Relaxed structures: R-3m Ba3As2O8(01-12) on P21/c TaON(111)

2 cells of Ba3As2O8(01-12) on 2 of TaON(111), with [01-1-1] along [10-1]; the film is strained by +4.6% and −1.2% in the plane and −0.9% along its normal. The learned potential PET-MAD placed the film on the substrate, for up to three pairs of terminations. DFT then relaxed up to 6 Å on each side of the interface, with the rest of the substrate held and the rest of the film rigid, and the same atoms of each slab alone.

The interface (16 As, 24 Ba, 56 N, 120 O and 56 Ta atoms), relaxed in r2SCAN+rVV10:
272
Lattice="4.0817 6.5724 0 -10.044 6.5724 0 0 0 50.4" pbc="T T F"
O -1.153 1.252 6.573
O -4.134 7.824 6.573
N -7.026 8.486 6.774
N 0.037 8.486 6.774
O -9.031 6.114 6.901
O -1.968 6.114 6.901
N -5.738 5.186 6.995
N 1.325 5.186 6.995
Ta -3.998 6.147 7.523
Ta 3.065 6.147 7.523
Ta -7.304 6.607 7.488
Ta -0.241 6.607 7.488
Ta 1.749 3.251 7.725
Ta -1.232 9.823 7.725
Ta -2.244 2.42 7.751
Ta -5.225 8.993 7.751
O -0.311 3.184 8.139
N -3.519 4.091 8.066
O -3.292 9.756 8.139
N -6.5 10.664 8.066
N -5.484 7.248 8.612
N 1.579 7.248 8.612
O -8.288 7.982 8.798
O -1.226 7.982 8.798
O -7.597 5.623 9.234
O -0.534 5.623 9.234
N -3.35 6.269 9.455
N 3.713 6.269 9.455
O -5.471 3.898 9.676
O 1.592 3.898 9.676
N -2.194 2.898 9.847
N -5.176 9.471 9.847
Ta -0.428 3.874 10.215
Ta -3.572 4.359 10.195
Ta -3.41 10.447 10.215
Ta -6.553 10.932 10.195
Ta -8.65 6.983 10.502
Ta -1.587 6.983 10.502
Ta -4.776 7.443 10.505
Ta 2.287 7.443 10.505
N -0.013 1.858 10.849
N -2.994 8.431 10.849
O -6.759 7.419 11.031
O 0.303 7.419 11.031
N -1.863 5.051 11.256
N -4.844 11.623 11.256
O -4.64 5.738 11.514
O 2.423 5.738 11.514
O -4.044 3.359 11.944
O -7.025 9.931 11.944
N 0.247 4.057 12.184
N -2.734 10.629 12.184
O -1.926 1.705 12.45
O -4.907 8.277 12.45
N -8.681 7.259 12.605
N -1.618 7.259 12.605
Ta -0.031 2.146 12.951
Ta -6.886 8.227 12.999
Ta 0.177 8.227 12.999
Ta -3.013 8.719 12.951
Ta -5.075 4.742 13.243
Ta 1.988 4.742 13.243
Ta -1.202 5.234 13.195
Ta -4.183 11.806 13.195
N -6.47 6.202 13.589
N 0.593 6.202 13.589
O -3.181 5.183 13.744
O -6.162 11.756 13.744
N 1.71 2.832 14.01
N -1.272 9.404 14.01
O -1.063 3.529 14.25
O -4.044 10.102 14.25
O -0.46 1.133 14.685
O -3.441 7.705 14.685
N -6.213 8.403 14.925
N 0.85 8.403 14.925
O -8.386 6.051 15.191
O -1.323 6.051 15.191
N -5.097 5.033 15.346
N 1.966 5.033 15.346
Ta -3.302 6.001 15.74
Ta -6.491 6.493 15.692
Ta 0.572 6.493 15.692
Ta -6.283 12.574 15.74
Ta -7.662 9.58 15.936
Ta -0.599 9.58 15.936
Ta -1.491 2.516 15.985
Ta -4.472 9.089 15.985
N -2.885 3.976 16.33
N -5.866 10.548 16.33
O 0.403 2.958 16.485
O -2.578 9.53 16.485
N -4.75 7.178 16.751
N 2.313 7.178 16.751
O -7.523 7.876 16.991
O -0.46 7.876 16.991
O -6.919 5.479 17.426
O 0.143 5.479 17.426
N -2.629 6.177 17.666
N -5.61 12.75 17.666
O -4.802 3.826 17.932
O 2.261 3.826 17.932
N -1.513 2.807 18.087
N -4.494 9.38 18.087
Ta -2.907 4.267 18.433
Ta -5.888 10.839 18.433
Ta 0.282 3.775 18.481
Ta -2.699 10.348 18.481
Ta -1.096 0.782 18.678
Ta -7.951 6.863 18.726
Ta -0.888 6.863 18.726
Ta -4.077 7.354 18.678
N 0.699 1.75 19.071
N -2.282 8.322 19.071
O -6.056 7.304 19.227
O 1.007 7.304 19.227
N -1.166 4.952 19.492
N -4.147 11.525 19.492
O -3.939 5.65 19.732
O 3.124 5.65 19.732
O -3.332 3.279 20.172
O -6.315 9.854 20.185
N 0.967 3.961 20.395
N -2.03 10.539 20.405
O -1.22 1.565 20.652
O -4.206 8.152 20.657
N -7.97 7.157 20.829
N -0.906 7.155 20.834
Ta 0.676 2.04 21.146
Ta -6.21 8.161 21.172
Ta 0.857 8.155 21.16
Ta -2.319 8.609 21.17
Ta -7.56 5.14 21.442
Ta -0.508 5.138 21.418
Ta 2.712 4.64 21.539
Ta -4.363 4.666 21.495
N -5.763 6.12 21.787
N 1.297 6.069 21.823
O -2.478 5.087 22.023
O -5.459 11.663 22.074
N -0.602 9.354 22.239
O -0.446 3.37 22.321
N -7.659 9.334 22.281
O -3.407 9.96 22.375
O 0.301 0.951 22.879
O -2.69 7.549 22.9
N -2.589 1.746 23.025
N -5.541 8.414 23.053
N -4.377 4.987 23.642
O -7.6 5.813 23.575
O -0.604 5.806 23.554
N 2.674 4.95 23.732
Ta 1.279 6.537 23.833
Ta -5.702 6.596 23.814
Ta -0.774 2.449 24.043
Ta -2.624 5.882 24.1
Ta -3.783 9.013 24.12
Ta -5.614 12.531 24.114
Ta -4.027 2.905 24.199
Ta -6.991 9.457 24.323
O 0.957 2.917 24.639
N -2.171 3.699 24.596
O -2.056 9.56 24.706
N -5.162 10.342 24.833
N -4.053 7.225 24.946
N 2.936 7.21 24.905
O -6.686 7.653 25.136
O 0.162 7.734 25.088
O -8.879 6.638 25.938
O -2.291 5.791 26.164
O -4.228 3.7 26.275
Ba -6.931 4.773 26.579
O -7.561 9.36 26.612
Ba -2.307 1.643 27.021
As -8.452 7.936 27.031
As -3.34 4.862 27.151
O 0.251 1.966 27.891
Ba -5.104 8.312 27.908
O -4.517 5.704 28.019
Ba 0.314 4.676 28.187
O 2.601 5.975 28.186
O -7.476 7.102 28.161
O -2.518 9.187 28.249
O -4.989 10.973 28.243
O -2.339 4.071 28.272
O -0.216 7.39 28.395
As -6.334 11.604 29.047
As -1.43 8.27 29.175
O -7.214 10.327 29.742
Ba -7.075 4.733 30.163
O -2.258 7.201 30.178
O -0.633 9.384 30.199
Ba -2.027 1.437 30.282
O -5.723 12.606 30.286
O -0.589 3.76 30.613
O -5.661 7.092 30.604
Ba -8.308 8.229 30.745
Ba -3.383 5.04 30.759
O 0.871 6.016 31.14
O -4.221 9.381 31.196
As 0.02 4.755 31.853
As -5.002 8.041 31.853
O -0.613 1.13 32.549
O -2.902 2.653 32.549
O -5.635 4.416 32.549
O -7.925 5.939 32.549
Ba -1.382 8.189 32.698
Ba -6.404 11.476 32.698
O 1.076 3.866 32.849
O -1.212 5.39 32.844
O -3.946 7.152 32.849
O -6.234 8.676 32.844
As -1.844 1.763 33.542
As -6.866 5.049 33.542
O 1.451 7.05 34.316
O -3.571 10.336 34.316
Ba -3.438 4.88 34.54
Ba -8.46 8.166 34.54
O -1.202 2.798 34.731
O -6.224 6.084 34.731
O -2.025 7.145 35.133
O -7.047 10.431 35.133
Ba 0.21 5.066 35.326
Ba -4.812 8.352 35.326
O -0.593 9.462 35.549
O -5.615 12.748 35.549
As -1.384 8.181 36.322
As -6.406 11.467 36.322
O 0.716 2.792 37.018
O -2.017 4.556 37.019
O -4.306 6.078 37.018
O -7.039 7.842 37.019
Ba -1.846 1.757 37.167
Ba -6.868 5.043 37.167
O 2.406 5.53 37.314
O -0.328 7.292 37.318
O -2.616 8.816 37.314
O -5.35 10.578 37.318
As -3.248 5.189 38.012
As -8.27 8.475 38.012
O -4.077 3.945 38.786
O -9.099 7.232 38.786
Ba 0.18 4.978 39.115
Ba -4.842 8.264 39.115
O -2.582 6.196 39.207
O -7.604 9.482 39.207
O 1.564 7.24 39.641
O -3.458 10.526 39.641
Ba -1.172 8.465 39.714
Ba -6.194 11.751 39.714
O -1.162 3 40.061
O -6.184 6.287 40.061
As -1.927 1.713 40.86
As -6.949 5 40.86
Ba -3.187 5.017 41.531
Ba -8.209 8.303 41.531
O -0.767 6.403 41.576
O -5.789 9.69 41.576
O -0.779 0.801 41.737
O -3.271 2.338 41.694
O -5.801 4.088 41.737
O 1.358 4.539 41.676
O -8.293 5.624 41.694
O -3.664 7.825 41.676
As 0.111 5.321 42.618
As -4.911 8.607 42.618
O -1.092 4.271 43.112
O -6.114 7.557 43.112
Ba -1.54 8.558 43.234
Ba -6.562 11.844 43.234
O 0.977 6.147 43.803
O -4.045 9.433 43.803

The strained slab of R-3m Ba3As2O8(01-12) alone (16 As, 24 Ba and 64 O atoms), relaxed in r2SCAN+rVV10:
104
Lattice="4.0817 6.5724 0 -10.044 6.5724 0 0 0 32" pbc="T T F"
O -3.774 3.546 7.123
O -8.788 6.828 7.121
Ba -2.049 1.586 7.701
Ba -7.067 4.87 7.701
O -2.122 5.715 7.875
O -7.139 8.999 7.872
As -3.309 4.63 8.323
As -8.328 7.915 8.32
O 0.33 2.103 9.026
O -4.693 5.388 9.035
O 2.536 5.923 9.192
O -2.486 9.209 9.194
O -0.012 7.643 9.298
O -5.033 10.931 9.298
Ba -0.028 4.922 9.441
Ba -5.051 8.209 9.441
O -2.504 3.657 9.534
O -7.526 6.946 9.534
As -1.376 8.285 10.096
As -6.398 11.572 10.095
O -2.167 7.006 10.88
O -7.191 10.293 10.877
Ba -2.061 1.466 11.238
Ba -7.082 4.752 11.238
O -0.79 9.32 11.324
O -5.813 12.607 11.323
O -0.641 3.732 11.752
Ba -3.405 4.958 11.842
O -5.663 7.019 11.752
Ba -8.426 8.244 11.841
O 0.801 6.01 12.164
O -4.222 9.297 12.164
As 0.004 4.752 12.943
As -5.018 8.038 12.943
O -0.628 1.127 13.64
O -2.918 2.65 13.639
O -5.65 4.413 13.64
O -7.94 5.936 13.639
Ba -1.397 8.187 13.789
Ba -6.419 11.473 13.789
O 1.061 3.863 13.939
O -1.227 5.387 13.935
O -3.961 7.149 13.939
O -6.249 8.674 13.935
As -1.86 1.76 14.633
As -6.881 5.046 14.633
O 1.436 7.047 15.406
O -3.586 10.333 15.406
Ba -3.454 4.877 15.63
Ba -8.476 8.163 15.63
O -1.218 2.795 15.822
O -6.24 6.081 15.822
O -2.041 7.142 16.224
O -7.063 10.428 16.224
Ba 0.195 5.063 16.416
Ba -4.827 8.349 16.416
O -0.608 9.46 16.639
O -5.63 12.746 16.639
As -1.4 8.178 17.413
As -6.421 11.464 17.413
O 0.7 2.789 18.108
O -2.032 4.553 18.109
O -4.322 6.076 18.108
O -7.054 7.839 18.109
Ba -1.861 1.754 18.258
Ba -6.883 5.04 18.258
O 2.391 5.527 18.404
O -0.343 7.289 18.408
O -2.631 8.813 18.404
O -5.365 10.575 18.408
As -3.263 5.186 19.102
As -8.285 8.472 19.102
O -4.092 3.943 19.876
O -9.114 7.229 19.876
Ba 0.165 4.975 20.206
Ba -4.857 8.261 20.206
O -2.597 6.193 20.297
O -7.619 9.479 20.297
O 1.549 7.237 20.732
O -3.473 10.523 20.732
Ba -1.187 8.462 20.804
Ba -6.209 11.748 20.804
O -1.178 2.998 21.152
O -6.2 6.284 21.152
As -1.942 1.71 21.95
As -6.964 4.997 21.95
Ba -3.202 5.014 22.622
Ba -8.224 8.3 22.622
O -0.783 6.401 22.666
O -5.804 9.687 22.666
O -0.794 0.798 22.827
O -3.286 2.335 22.785
O -5.816 4.085 22.827
O 1.342 4.536 22.767
O -8.308 5.622 22.785
O -3.68 7.823 22.767
As 0.096 5.318 23.708
As -4.926 8.604 23.708
O -1.108 4.268 24.202
O -6.13 7.554 24.202
Ba -1.555 8.555 24.325
Ba -6.577 11.841 24.325
O 0.961 6.144 24.893
O -4.061 9.43 24.893
